Relaxed structures from a DFT study of these cases:
- a single Ru adatom on bare rutile TiO2(110)
- a 2-atom Ru cluster on bare rutile TiO2(110)
- a 3-atom Ru cluster on bare rutile TiO2(110)
- a 4-atom Ru cluster on bare rutile TiO2(110)
- a 5-atom Ru cluster on bare rutile TiO2(110)
- a 6-atom Ru cluster on bare rutile TiO2(110)

They can include metastable forms and reference structures, such as a clean host or a free molecule. Learned potentials proposed many of the starting structures, and made any amorphous part.

A slab (H12O78Ru5Ti36, net moment 2 μB), relaxed in PBEsol with the first 54 atoms held:
131
Lattice="10.9719 0 0 3.3121 10.4601 0 0 0 28.6" pbc="T T F"
H 0.693 0.504 2
H 3.074 2.247 2
H 5.455 3.991 2
H 7.836 5.734 2
H 10.216 7.477 2
H 12.597 9.221 2
H 6.2 1.511 2.433
O 2.484 1.582 2.391
O 4.865 3.325 2.391
H 8.581 3.255 2.433
H 10.962 4.998 2.433
O 7.245 5.068 2.391
H 2.371 6.741 2.433
O 9.626 6.812 2.391
H 4.751 8.485 2.433
O 12.007 8.555 2.391
H 7.132 10.228 2.433
O 3.415 10.298 2.391
O 6.676 0.872 3.001
O 9.057 2.615 3.001
O 11.438 4.358 3.001
O 2.846 6.102 3.001
O 5.227 7.845 3.001
O 7.608 9.588 3.001
Ti 0 0 4.27
Ti 5.486 0 4.27
O 9.032 0.152 4.27
O 4.321 1.591 4.27
Ti 2.381 1.743 4.27
Ti 7.867 1.743 4.27
O 11.413 1.895 4.27
O 6.701 3.335 4.27
Ti 4.761 3.487 4.27
Ti 10.247 3.487 4.27
O 2.821 3.639 4.27
O 9.082 5.078 4.27
Ti 1.656 5.23 4.27
Ti 7.142 5.23 4.27
O 5.202 5.382 4.27
O 11.463 6.822 4.27
Ti 4.037 6.973 4.27
Ti 9.523 6.973 4.27
O 7.583 7.125 4.27
O 2.871 8.565 4.27
Ti 6.417 8.717 4.27
Ti 11.903 8.717 4.27
O 9.964 8.869 4.27
O 5.252 10.308 4.27
O 6.676 0.872 5.538
O 9.057 2.615 5.538
O 11.438 4.358 5.538
O 2.846 6.102 5.538
O 5.227 7.845 5.538
O 7.608 9.588 5.538
O 2.409 1.726 6.308
O 4.789 3.467 6.295
O 7.199 5.223 6.306
O 9.52 6.918 6.292
O 11.939 8.697 6.281
O 3.346 10.444 6.303
Ti 3.643 2.611 7.447
Ti 10.671 7.76 7.438
Ti 13.104 9.529 7.436
O 8.641 0.687 7.521
Ti 1.235 0.836 7.463
O 11.03 2.433 7.531
O 2.437 4.184 7.528
Ti 6.067 4.371 7.472
O 4.798 5.937 7.509
O 9.563 9.422 7.507
O 5.674 9.737 7.55
Ti 6.709 0.833 7.599
O 4.755 1.03 7.563
O 7.13 2.748 7.583
O 9.52 4.487 7.609
Ti 2.868 6.065 7.629
O 11.907 6.238 7.575
O 7.186 7.685 7.563
Ti 5.256 7.795 7.6
O 3.3 7.99 7.563
Ti 7.632 9.564 7.646
Ti 9.099 2.571 7.669
Ti 11.474 4.316 7.685
Ti 8.368 6.056 7.674
O 4.725 3.502 8.839
O 7.067 5.231 8.818
O 9.583 7.027 8.783
O 11.947 8.727 8.801
O 0.025 0.002 8.852
O 2.39 1.732 8.858
O 6.716 0.771 9.525
O 9.133 2.504 9.54
O 5.236 7.821 9.526
O 7.601 9.614 9.531
O 11.547 4.254 9.557
O 2.92 6.031 9.558
O 9.16 5.035 10.371
Ti 0.025 0.016 10.637
Ti 2.381 1.718 10.643
Ti 4.785 3.425 10.622
Ti 11.948 8.693 10.581
O 7.682 7.154 10.733
O 6.651 3.202 10.799
Ti 7.277 5.078 10.84
Ti 9.653 6.901 10.785
Ti 6.375 8.665 10.822
Ti 7.835 1.591 10.888
Ti 10.17 3.54 10.949
O 11.601 6.867 10.873
O 10.101 8.841 10.901
O 9.119 0.093 11.001
O 4.3 1.558 10.992
O 11.461 1.846 11.037
Ti 1.742 5.169 10.959
Ti 3.988 6.95 10.989
O 2.929 8.591 10.984
O 5.264 10.301 10.997
Ti 8.814 10.406 10.976
O 2.838 3.54 11.055
O 5.21 5.216 11.168
O 6.688 0.82 12.058
O 8.974 2.591 12.124
O 11.329 4.555 12.13
O 2.857 6.074 12.096
O 5.345 7.676 12.075
O 7.753 9.363 12.123
Ru 8.179 7.455 12.757
Ru 6.399 5.832 12.893
Ru 8.172 4.152 13.09
Ru 9.846 5.658 13.107
Ru 8.005 6.129 14.687

A slab (H12O78Ru5Ti36, net moment 2 μB), relaxed in rev-vdW-DF2 with the first 54 atoms held:
131
Lattice="10.9719 0 0 3.3121 10.4601 0 0 0 28.6" pbc="T T F"
H 0.693 0.504 2
H 3.074 2.247 2
H 5.455 3.991 2
H 7.836 5.734 2
H 10.216 7.477 2
H 12.597 9.221 2
H 6.2 1.511 2.433
O 2.484 1.582 2.391
O 4.865 3.325 2.391
H 8.581 3.255 2.433
H 10.962 4.998 2.433
O 7.245 5.068 2.391
H 2.371 6.741 2.433
O 9.626 6.812 2.391
H 4.751 8.485 2.433
O 12.007 8.555 2.391
H 7.132 10.228 2.433
O 3.415 10.298 2.391
O 6.676 0.872 3.001
O 9.057 2.615 3.001
O 11.438 4.358 3.001
O 2.846 6.102 3.001
O 5.227 7.845 3.001
O 7.608 9.588 3.001
Ti 0 0 4.27
Ti 5.486 0 4.27
O 9.032 0.152 4.27
O 4.321 1.591 4.27
Ti 2.381 1.743 4.27
Ti 7.867 1.743 4.27
O 11.413 1.895 4.27
O 6.701 3.335 4.27
Ti 4.761 3.487 4.27
Ti 10.247 3.487 4.27
O 2.821 3.639 4.27
O 9.082 5.078 4.27
Ti 1.656 5.23 4.27
Ti 7.142 5.23 4.27
O 5.202 5.382 4.27
O 11.463 6.822 4.27
Ti 4.037 6.973 4.27
Ti 9.523 6.973 4.27
O 7.583 7.125 4.27
O 2.871 8.565 4.27
Ti 6.417 8.717 4.27
Ti 11.903 8.717 4.27
O 9.964 8.869 4.27
O 5.252 10.308 4.27
O 6.676 0.872 5.538
O 9.057 2.615 5.538
O 11.438 4.358 5.538
O 2.846 6.102 5.538
O 5.227 7.845 5.538
O 7.608 9.588 5.538
O 2.413 1.719 6.318
O 4.796 3.466 6.308
O 7.196 5.221 6.323
O 9.523 6.923 6.31
O 11.936 8.687 6.295
O 3.35 10.437 6.314
Ti 13.086 9.54 7.449
O 8.646 0.685 7.529
Ti 1.218 0.856 7.483
O 11.034 2.429 7.534
Ti 3.636 2.627 7.458
O 2.438 4.179 7.539
Ti 6.062 4.389 7.507
O 4.801 5.935 7.53
Ti 10.659 7.765 7.477
O 9.565 9.418 7.532
Ti 6.702 0.837 7.649
O 4.757 1.029 7.59
O 7.134 2.748 7.61
O 9.521 4.486 7.629
O 11.906 6.235 7.604
O 7.188 7.682 7.581
Ti 5.248 7.814 7.615
O 3.299 7.986 7.59
O 5.674 9.734 7.574
Ti 9.086 2.583 7.668
Ti 11.468 4.332 7.684
Ti 2.874 6.072 7.683
Ti 8.354 6.077 7.701
Ti 7.626 9.576 7.671
O 9.579 7.013 8.834
O 11.944 8.733 8.837
O 0.026 0 8.885
O 2.391 1.73 8.89
O 4.72 3.506 8.871
O 7.078 5.232 8.867
O 6.73 0.774 9.565
O 9.152 2.489 9.557
O 11.549 4.24 9.579
O 2.924 6.021 9.598
O 5.237 7.812 9.562
O 7.61 9.61 9.568
O 9.161 5.015 10.493
Ti 11.942 8.694 10.624
Ti 2.399 1.706 10.681
Ti 4.779 3.434 10.66
Ti 3.345 10.451 10.675
O 6.654 3.206 10.829
O 7.673 7.141 10.802
Ti 10.233 3.475 10.919
Ti 7.274 5.067 10.925
Ti 9.641 6.884 10.867
O 11.6 6.86 10.914
Ti 6.384 8.652 10.858
O 4.31 1.56 11.03
Ti 7.848 1.604 10.959
Ti 1.728 5.172 11.037
Ti 4.006 6.939 11.048
O 2.926 8.581 11.02
O 10.094 8.839 10.96
O 5.269 10.298 11.04
Ti 8.82 10.398 11.04
O 9.124 0.095 11.06
O 11.464 1.842 11.085
O 2.837 3.539 11.103
O 5.212 5.226 11.216
O 6.693 0.83 12.129
O 5.33 7.703 12.134
O 8.979 2.64 12.155
O 11.312 4.532 12.171
O 2.854 6.074 12.169
O 7.741 9.382 12.184
Ru 8.173 7.462 12.869
Ru 6.397 5.819 13.017
Ru 8.181 4.161 13.247
Ru 9.85 5.669 13.234
Ru 7.992 6.18 14.838

A slab (H12O78Ru6Ti36, net moment 4 μB), relaxed in r2SCAN+rVV10 with the first 54 atoms held:
132
Lattice="10.9719 0 0 3.3121 10.4601 0 0 0 28.6" pbc="T T F"
H 0.693 0.504 2
H 3.074 2.247 2
H 5.455 3.991 2
H 7.836 5.734 2
H 10.216 7.477 2
H 12.597 9.221 2
H 6.2 1.511 2.433
O 2.484 1.582 2.391
O 4.865 3.325 2.391
H 8.581 3.255 2.433
H 10.962 4.998 2.433
O 7.245 5.068 2.391
H 2.371 6.741 2.433
O 9.626 6.812 2.391
H 4.751 8.485 2.433
O 12.007 8.555 2.391
H 7.132 10.228 2.433
O 3.415 10.298 2.391
O 6.676 0.872 3.001
O 9.057 2.615 3.001
O 11.438 4.358 3.001
O 2.846 6.102 3.001
O 5.227 7.845 3.001
O 7.608 9.588 3.001
Ti 0 0 4.27
Ti 5.486 0 4.27
O 9.032 0.152 4.27
O 4.321 1.591 4.27
Ti 2.381 1.743 4.27
Ti 7.867 1.743 4.27
O 11.413 1.895 4.27
O 6.701 3.335 4.27
Ti 4.761 3.487 4.27
Ti 10.247 3.487 4.27
O 2.821 3.639 4.27
O 9.082 5.078 4.27
Ti 1.656 5.23 4.27
Ti 7.142 5.23 4.27
O 5.202 5.382 4.27
O 11.463 6.822 4.27
Ti 4.037 6.973 4.27
Ti 9.523 6.973 4.27
O 7.583 7.125 4.27
O 2.871 8.565 4.27
Ti 6.417 8.717 4.27
Ti 11.903 8.717 4.27
O 9.964 8.869 4.27
O 5.252 10.308 4.27
O 6.676 0.872 5.538
O 9.057 2.615 5.538
O 11.438 4.358 5.538
O 2.846 6.102 5.538
O 5.227 7.845 5.538
O 7.608 9.588 5.538
O 2.42 1.755 6.31
O 4.746 3.452 6.302
O 7.157 5.22 6.282
O 9.543 6.965 6.291
O 11.922 8.711 6.289
O 3.342 10.453 6.273
Ti 8.317 6.065 7.423
Ti 10.749 7.848 7.433
O 8.639 0.708 7.529
Ti 1.279 0.914 7.504
O 7.128 2.754 7.534
Ti 5.878 4.287 7.472
O 9.496 4.513 7.527
O 4.799 5.944 7.528
O 11.885 6.263 7.532
O 7.194 7.673 7.524
O 3.308 8.005 7.547
O 9.569 9.413 7.533
Ti 13.182 9.628 7.452
Ti 6.708 0.866 7.606
O 4.758 1.009 7.588
O 11.002 2.463 7.55
Ti 9.07 2.617 7.634
O 2.413 4.205 7.584
Ti 11.454 4.355 7.597
Ti 2.863 6.117 7.643
Ti 5.26 7.824 7.632
Ti 7.624 9.59 7.591
O 5.683 9.719 7.554
Ti 3.573 2.611 7.697
O 2.358 1.68 8.822
O 4.828 3.524 8.818
O 7.182 5.239 8.815
O 9.542 6.959 8.846
O 11.906 8.689 8.822
O 14.262 10.449 8.797
O 6.768 0.834 9.531
O 9.025 2.65 9.541
O 11.386 4.423 9.51
O 2.859 6.175 9.535
O 5.29 7.78 9.55
O 7.645 9.514 9.525
O 2.819 3.601 10.539
O 4.331 1.565 10.606
Ti 7.158 5.231 10.594
Ti 9.572 6.952 10.622
Ti 11.887 8.646 10.601
O 11.394 1.889 10.705
Ti 14.174 10.392 10.662
Ti 5.551 0.038 10.81
O 5.191 10.213 10.829
O 8.968 0.058 10.939
Ti 2.426 1.688 10.92
Ti 4.797 3.428 10.924
Ti 10.294 3.581 10.904
Ti 1.77 5.128 10.856
O 5.327 5.414 10.935
Ti 6.518 8.658 10.891
Ti 7.937 1.799 10.95
O 6.802 3.414 10.963
O 9.094 5.116 11.02
O 11.45 6.823 10.987
Ti 4.1 6.974 10.962
O 7.649 7.096 11.021
O 2.807 8.523 10.952
O 9.985 8.829 10.963
O 6.552 1.08 12.096
O 9.225 2.465 12.118
O 11.582 4.269 12.058
O 3.035 5.877 12.098
O 5.159 7.971 12.138
O 7.643 9.676 12.063
Ru 11.075 1.471 12.63
Ru 4.917 10.003 12.87
Ru 3.933 4.164 13.075
Ru 3.522 0.687 13.297
Ru 5.213 2.111 13.346
Ru 2.152 2.701 13.267

A slab (H12O78Ru6Ti36, net moment 1.9 μB), relaxed in r2SCAN+rVV10 with the first 54 atoms held:
132
Lattice="10.9719 0 0 3.3121 10.4601 0 0 0 28.6" pbc="T T F"
H 0.693 0.504 2
H 3.074 2.247 2
H 5.455 3.991 2
H 7.836 5.734 2
H 10.216 7.477 2
H 12.597 9.221 2
H 6.2 1.511 2.433
O 2.484 1.582 2.391
O 4.865 3.325 2.391
H 8.581 3.255 2.433
H 10.962 4.998 2.433
O 7.245 5.068 2.391
H 2.371 6.741 2.433
O 9.626 6.812 2.391
H 4.751 8.485 2.433
O 12.007 8.555 2.391
H 7.132 10.228 2.433
O 3.415 10.298 2.391
O 6.676 0.872 3.001
O 9.057 2.615 3.001
O 11.438 4.358 3.001
O 2.846 6.102 3.001
O 5.227 7.845 3.001
O 7.608 9.588 3.001
Ti 0 0 4.27
Ti 5.486 0 4.27
O 9.032 0.152 4.27
O 4.321 1.591 4.27
Ti 2.381 1.743 4.27
Ti 7.867 1.743 4.27
O 11.413 1.895 4.27
O 6.701 3.335 4.27
Ti 4.761 3.487 4.27
Ti 10.247 3.487 4.27
O 2.821 3.639 4.27
O 9.082 5.078 4.27
Ti 1.656 5.23 4.27
Ti 7.142 5.23 4.27
O 5.202 5.382 4.27
O 11.463 6.822 4.27
Ti 4.037 6.973 4.27
Ti 9.523 6.973 4.27
O 7.583 7.125 4.27
O 2.871 8.565 4.27
Ti 6.417 8.717 4.27
Ti 11.903 8.717 4.27
O 9.964 8.869 4.27
O 5.252 10.308 4.27
O 6.676 0.872 5.538
O 9.057 2.615 5.538
O 11.438 4.358 5.538
O 2.846 6.102 5.538
O 5.227 7.845 5.538
O 7.608 9.588 5.538
O 2.397 1.731 6.3
O 4.781 3.475 6.283
O 7.192 5.238 6.298
O 9.518 6.941 6.299
O 11.925 8.706 6.284
O 3.334 10.452 6.301
Ti 3.632 2.623 7.431
Ti 13.088 9.54 7.431
O 8.634 0.697 7.533
Ti 1.238 0.824 7.464
O 4.745 1.029 7.545
O 11.021 2.441 7.529
O 2.433 4.189 7.533
Ti 6.058 4.399 7.464
O 4.796 5.941 7.537
Ti 10.656 7.772 7.465
O 3.291 7.997 7.544
O 9.563 9.433 7.537
O 5.671 9.747 7.539
Ti 6.693 0.873 7.631
Ti 9.092 2.576 7.614
O 7.131 2.752 7.55
Ti 11.469 4.324 7.617
O 9.517 4.495 7.585
Ti 2.849 6.093 7.63
O 11.9 6.244 7.551
O 7.178 7.689 7.571
Ti 5.251 7.806 7.615
Ti 7.644 9.566 7.618
Ti 8.371 6.065 7.689
O 4.747 3.462 8.814
O 7.104 5.185 8.805
O 9.591 7.006 8.806
O 11.945 8.733 8.814
O 0.022 0.001 8.85
O 2.386 1.732 8.85
O 6.695 0.857 9.547
O 9.112 2.534 9.526
O 11.509 4.29 9.526
O 2.866 6.087 9.547
O 5.197 7.881 9.523
O 7.593 9.636 9.524
Ti 0.029 0.001 10.637
Ti 2.383 1.723 10.637
Ti 4.768 3.469 10.596
O 9.099 5.067 10.576
O 7.601 7.113 10.583
Ti 11.93 8.713 10.596
Ti 10.236 3.508 10.798
Ti 6.456 8.669 10.797
O 6.62 3.287 10.898
Ti 7.148 5.21 10.878
O 5.155 5.288 10.906
O 11.544 6.893 10.898
Ti 9.551 6.97 10.878
O 10.079 8.893 10.905
Ti 5.52 0.028 10.968
O 9.106 0.14 11.004
O 4.279 1.579 10.996
Ti 7.862 1.689 10.966
O 11.444 1.865 11.006
O 2.821 3.573 11.003
Ti 1.716 5.222 10.967
Ti 4.005 6.955 10.967
O 2.906 8.608 10.996
O 5.255 10.315 10.996
O 6.691 0.861 12.085
O 8.95 2.785 12.085
O 11.318 4.519 12.086
O 2.861 6.091 12.085
O 5.378 7.665 12.084
O 7.744 9.397 12.085
Ru 8.172 4.426 13.148
Ru 9.988 5.755 13.148
Ru 6.709 6.425 13.146
Ru 8.525 7.755 13.147
Ru 7.429 5.419 15.144
Ru 9.267 6.764 15.144

A slab (H12O78Ru6Ti36, net moment 2 μB), relaxed in r2SCAN+rVV10 with the first 54 atoms held:
132
Lattice="10.9719 0 0 3.3121 10.4601 0 0 0 28.6" pbc="T T F"
H 0.693 0.504 2
H 3.074 2.247 2
H 5.455 3.991 2
H 7.836 5.734 2
H 10.216 7.477 2
H 12.597 9.221 2
H 6.2 1.511 2.433
O 2.484 1.582 2.391
O 4.865 3.325 2.391
H 8.581 3.255 2.433
H 10.962 4.998 2.433
O 7.245 5.068 2.391
H 2.371 6.741 2.433
O 9.626 6.812 2.391
H 4.751 8.485 2.433
O 12.007 8.555 2.391
H 7.132 10.228 2.433
O 3.415 10.298 2.391
O 6.676 0.872 3.001
O 9.057 2.615 3.001
O 11.438 4.358 3.001
O 2.846 6.102 3.001
O 5.227 7.845 3.001
O 7.608 9.588 3.001
Ti 0 0 4.27
Ti 5.486 0 4.27
O 9.032 0.152 4.27
O 4.321 1.591 4.27
Ti 2.381 1.743 4.27
Ti 7.867 1.743 4.27
O 11.413 1.895 4.27
O 6.701 3.335 4.27
Ti 4.761 3.487 4.27
Ti 10.247 3.487 4.27
O 2.821 3.639 4.27
O 9.082 5.078 4.27
Ti 1.656 5.23 4.27
Ti 7.142 5.23 4.27
O 5.202 5.382 4.27
O 11.463 6.822 4.27
Ti 4.037 6.973 4.27
Ti 9.523 6.973 4.27
O 7.583 7.125 4.27
O 2.871 8.565 4.27
Ti 6.417 8.717 4.27
Ti 11.903 8.717 4.27
O 9.964 8.869 4.27
O 5.252 10.308 4.27
O 6.676 0.872 5.538
O 9.057 2.615 5.538
O 11.438 4.358 5.538
O 2.846 6.102 5.538
O 5.227 7.845 5.538
O 7.608 9.588 5.538
O 2.425 1.73 6.321
O 4.757 3.445 6.291
O 7.169 5.201 6.281
O 9.55 6.95 6.289
O 11.938 8.7 6.286
O 3.356 10.452 6.278
Ti 8.337 6.044 7.427
Ti 10.76 7.843 7.423
Ti 13.205 9.619 7.45
O 8.646 0.703 7.52
O 11.004 2.455 7.533
Ti 5.886 4.282 7.454
O 4.802 5.93 7.507
O 11.884 6.25 7.547
O 7.196 7.663 7.498
O 9.583 9.407 7.508
Ti 6.715 0.85 7.633
Ti 1.282 0.898 7.566
O 4.762 0.998 7.601
Ti 9.075 2.592 7.638
O 7.138 2.751 7.563
O 2.42 4.199 7.566
Ti 11.47 4.33 7.597
O 9.5 4.505 7.556
Ti 2.864 6.094 7.63
Ti 5.265 7.811 7.614
O 3.312 7.998 7.556
Ti 7.637 9.557 7.598
O 5.695 9.717 7.589
Ti 3.569 2.563 7.659
O 2.341 1.748 8.848
O 4.826 3.507 8.806
O 7.16 5.259 8.814
O 9.532 6.971 8.839
O 11.895 8.705 8.813
O 14.273 10.455 8.805
O 6.787 0.792 9.541
O 11.422 4.348 9.521
O 2.874 6.125 9.522
O 5.306 7.731 9.528
O 7.704 9.451 9.517
O 9.081 2.582 9.562
O 4.336 1.485 10.493
Ti 7.148 5.246 10.592
Ti 9.552 6.959 10.613
Ti 11.9 8.649 10.587
O 2.898 3.641 10.746
O 5.275 10.232 10.71
Ti 14.214 10.373 10.7
Ti 4.945 3.262 10.785
Ti 8.839 10.439 10.838
O 11.439 1.875 10.926
O 6.876 3.392 10.903
Ti 10.283 3.572 10.922
Ti 1.701 5.184 10.883
O 11.448 6.817 10.939
Ti 4.096 6.914 10.918
O 2.803 8.487 10.883
Ti 6.492 8.645 10.881
O 8.985 0.037 10.999
Ti 7.977 1.736 10.966
O 9.093 5.103 10.981
O 5.316 5.348 10.993
O 7.655 7.076 11.029
O 9.993 8.81 11.004
Ti 2.471 1.692 11.054
O 6.523 1.102 12.101
O 11.501 4.359 12.061
O 2.947 5.98 12.097
O 5.157 7.94 12.086
O 7.603 9.641 12.065
O 9.217 2.452 12.166
Ru 4.614 9.949 12.591
Ru 3.739 4.052 12.672
Ru 11.096 1.647 12.89
Ru 3.389 0.701 13.25
Ru 5.157 2.124 13.252
Ru 2.046 2.659 13.521

A slab (H12O78Ru6Ti36, net moment 1.9 μB), relaxed in r2SCAN+rVV10 with the first 54 atoms held:
132
Lattice="10.9719 0 0 3.3121 10.4601 0 0 0 28.6" pbc="T T F"
H 0.693 0.504 2
H 3.074 2.247 2
H 5.455 3.991 2
H 7.836 5.734 2
H 10.216 7.477 2
H 12.597 9.221 2
H 6.2 1.511 2.433
O 2.484 1.582 2.391
O 4.865 3.325 2.391
H 8.581 3.255 2.433
H 10.962 4.998 2.433
O 7.245 5.068 2.391
H 2.371 6.741 2.433
O 9.626 6.812 2.391
H 4.751 8.485 2.433
O 12.007 8.555 2.391
H 7.132 10.228 2.433
O 3.415 10.298 2.391
O 6.676 0.872 3.001
O 9.057 2.615 3.001
O 11.438 4.358 3.001
O 2.846 6.102 3.001
O 5.227 7.845 3.001
O 7.608 9.588 3.001
Ti 0 0 4.27
Ti 5.486 0 4.27
O 9.032 0.152 4.27
O 4.321 1.591 4.27
Ti 2.381 1.743 4.27
Ti 7.867 1.743 4.27
O 11.413 1.895 4.27
O 6.701 3.335 4.27
Ti 4.761 3.487 4.27
Ti 10.247 3.487 4.27
O 2.821 3.639 4.27
O 9.082 5.078 4.27
Ti 1.656 5.23 4.27
Ti 7.142 5.23 4.27
O 5.202 5.382 4.27
O 11.463 6.822 4.27
Ti 4.037 6.973 4.27
Ti 9.523 6.973 4.27
O 7.583 7.125 4.27
O 2.871 8.565 4.27
Ti 6.417 8.717 4.27
Ti 11.903 8.717 4.27
O 9.964 8.869 4.27
O 5.252 10.308 4.27
O 6.676 0.872 5.538
O 9.057 2.615 5.538
O 11.438 4.358 5.538
O 2.846 6.102 5.538
O 5.227 7.845 5.538
O 7.608 9.588 5.538
O 2.397 1.73 6.301
O 4.779 3.475 6.285
O 7.189 5.24 6.298
O 9.516 6.943 6.299
O 11.925 8.707 6.285
O 3.334 10.452 6.301
Ti 3.625 2.632 7.434
Ti 13.078 9.555 7.435
O 8.636 0.698 7.535
Ti 1.209 0.863 7.465
O 4.745 1.029 7.546
O 11.023 2.438 7.524
O 2.431 4.188 7.535
Ti 6.049 4.407 7.464
O 4.797 5.944 7.539
Ti 10.654 7.779 7.464
O 3.291 7.998 7.546
O 9.56 9.432 7.54
O 5.67 9.747 7.534
Ti 6.69 0.863 7.643
Ti 9.07 2.599 7.603
O 7.133 2.755 7.551
Ti 11.459 4.348 7.604
O 9.516 4.496 7.586
Ti 2.861 6.092 7.643
O 11.897 6.242 7.551
O 7.178 7.69 7.575
Ti 5.234 7.836 7.604
Ti 7.624 9.585 7.603
Ti 8.35 6.093 7.685
O 4.749 3.461 8.815
O 7.104 5.186 8.805
O 9.589 7.007 8.805
O 11.944 8.733 8.815
O 0.022 0 8.853
O 2.387 1.731 8.853
O 6.694 0.86 9.548
O 9.112 2.54 9.527
O 11.504 4.29 9.527
O 2.864 6.088 9.549
O 5.196 7.888 9.527
O 7.587 9.639 9.527
Ti 2.385 1.726 10.64
Ti 4.769 3.471 10.598
O 9.096 5.071 10.584
O 7.602 7.113 10.587
Ti 11.927 8.715 10.597
Ti 3.34 10.459 10.64
Ti 10.245 3.5 10.776
Ti 6.452 8.683 10.775
O 6.619 3.289 10.9
Ti 7.15 5.215 10.873
O 5.155 5.289 10.901
O 11.543 6.894 10.896
Ti 9.549 6.967 10.871
O 10.078 8.894 10.905
Ti 5.519 0.026 10.977
O 9.106 0.141 11.004
O 4.279 1.581 11
Ti 7.865 1.696 10.976
O 11.443 1.866 11.008
O 2.82 3.573 11.004
Ti 1.713 5.225 10.977
Ti 4.012 6.959 10.977
O 2.905 8.61 11.001
O 5.254 10.317 11.004
O 6.692 0.862 12.091
O 8.947 2.789 12.086
O 11.315 4.524 12.088
O 2.861 6.093 12.091
O 5.381 7.661 12.088
O 7.748 9.394 12.087
Ru 6.71 6.43 13.148
Ru 8.526 7.753 13.148
Ru 8.171 4.428 13.151
Ru 9.986 5.751 13.153
Ru 7.426 5.423 15.147
Ru 9.266 6.761 15.148

A slab (H12O78Ru6Ti36, net moment 1.8 μB), relaxed in PBEsol with the first 54 atoms held:
132
Lattice="10.9719 0 0 3.3121 10.4601 0 0 0 28.6" pbc="T T F"
H 0.693 0.504 2
H 3.074 2.247 2
H 5.455 3.991 2
H 7.836 5.734 2
H 10.216 7.477 2
H 12.597 9.221 2
H 6.2 1.511 2.433
O 2.484 1.582 2.391
O 4.865 3.325 2.391
H 8.581 3.255 2.433
H 10.962 4.998 2.433
O 7.245 5.068 2.391
H 2.371 6.741 2.433
O 9.626 6.812 2.391
H 4.751 8.485 2.433
O 12.007 8.555 2.391
H 7.132 10.228 2.433
O 3.415 10.298 2.391
O 6.676 0.872 3.001
O 9.057 2.615 3.001
O 11.438 4.358 3.001
O 2.846 6.102 3.001
O 5.227 7.845 3.001
O 7.608 9.588 3.001
Ti 0 0 4.27
Ti 5.486 0 4.27
O 9.032 0.152 4.27
O 4.321 1.591 4.27
Ti 2.381 1.743 4.27
Ti 7.867 1.743 4.27
O 11.413 1.895 4.27
O 6.701 3.335 4.27
Ti 4.761 3.487 4.27
Ti 10.247 3.487 4.27
O 2.821 3.639 4.27
O 9.082 5.078 4.27
Ti 1.656 5.23 4.27
Ti 7.142 5.23 4.27
O 5.202 5.382 4.27
O 11.463 6.822 4.27
Ti 4.037 6.973 4.27
Ti 9.523 6.973 4.27
O 7.583 7.125 4.27
O 2.871 8.565 4.27
Ti 6.417 8.717 4.27
Ti 11.903 8.717 4.27
O 9.964 8.869 4.27
O 5.252 10.308 4.27
O 6.676 0.872 5.538
O 9.057 2.615 5.538
O 11.438 4.358 5.538
O 2.846 6.102 5.538
O 5.227 7.845 5.538
O 7.608 9.588 5.538
O 2.427 1.732 6.325
O 4.751 3.445 6.295
O 7.171 5.202 6.289
O 9.546 6.953 6.299
O 11.934 8.7 6.293
O 3.36 10.454 6.283
Ti 5.898 4.276 7.446
Ti 8.346 6.032 7.436
Ti 10.77 7.822 7.429
Ti 13.208 9.606 7.435
O 8.643 0.704 7.517
O 11.004 2.457 7.534
O 4.799 5.929 7.509
O 11.885 6.25 7.545
O 7.195 7.666 7.501
O 9.582 9.409 7.513
Ti 6.72 0.84 7.608
Ti 1.291 0.889 7.562
O 4.761 0.997 7.597
Ti 3.58 2.551 7.644
Ti 9.076 2.588 7.626
O 7.137 2.752 7.553
O 2.424 4.204 7.573
Ti 11.476 4.32 7.598
O 9.503 4.506 7.555
Ti 2.872 6.087 7.629
Ti 5.272 7.806 7.61
O 3.316 8.002 7.558
Ti 7.647 9.545 7.589
O 5.69 9.717 7.597
O 10.944 0.007 8.799
O 2.34 1.757 8.847
O 4.837 3.498 8.802
O 7.156 5.265 8.819
O 9.533 6.966 8.849
O 11.9 8.692 8.819
O 6.786 0.8 9.541
O 11.424 4.357 9.529
O 2.874 6.143 9.532
O 5.317 7.707 9.54
O 7.705 9.448 9.522
O 9.072 2.589 9.557
O 4.316 1.466 10.479
Ti 7.148 5.262 10.599
Ti 9.549 6.948 10.624
Ti 11.899 8.637 10.59
Ti 4.982 3.219 10.744
O 2.919 3.647 10.74
O 5.254 10.222 10.668
Ti 14.185 10.367 10.666
O 11.443 1.88 10.85
Ti 8.845 10.418 10.815
Ti 7.967 1.74 10.935
O 6.893 3.403 10.899
Ti 10.288 3.556 10.929
Ti 1.686 5.206 10.89
Ti 4.12 6.915 10.91
O 2.818 8.504 10.908
Ti 6.495 8.66 10.903
O 8.975 0.023 10.979
Ti 2.464 1.688 11.012
O 9.097 5.1 11.002
O 5.324 5.34 11.024
O 11.451 6.809 10.972
O 10.003 8.807 11.01
O 7.664 7.083 11.053
O 6.484 1.145 12.094
O 11.523 4.337 12.076
O 2.971 5.946 12.108
O 5.138 7.969 12.105
O 7.618 9.662 12.077
O 9.224 2.398 12.163
Ru 3.703 4.023 12.571
Ru 4.725 9.992 12.58
Ru 11.08 1.61 12.785
Ru 5.102 2.107 13.191
Ru 3.36 0.71 13.28
Ru 2.002 2.658 13.458
